Relaxed point defects in SiSb2Mg2Te (I-4m2)

Each is one defect in a periodic cell, named by the atoms that it adds and removes. Nearby atoms may have rearranged, and its site needn't be the most stable one. Unless it was free, the lattice is the bulk crystal's, which may come from another functional.

One interstitial H atom (HMg4Sb4Si2Te2), relaxed in r2SCAN+rVV10 with the lattice free:
13
Lattice="4.0871 5.0077 -0.0692 -2.029 2.3336 9.2219 8.1271 -9.6637 -18.369" pbc="T T T"
Mg 8.269 -4.844 -12.059
Sb 8.165 -2.321 -10.744
Si 6.095 -6.749 -9.152
Si 6.123 -2.392 -9.126
Sb 6.082 -4.589 -7.779
Mg 7.975 0.057 -6.007
Te 4.049 -2.47 -4.552
Mg 5.996 2.519 -2.84
Sb 2.036 0.036 -1.502
Sb 4.083 2.266 1.07
H 4.088 4.772 1.177
Mg 2.192 2.262 3.182
Te 2.092 4.847 4.365
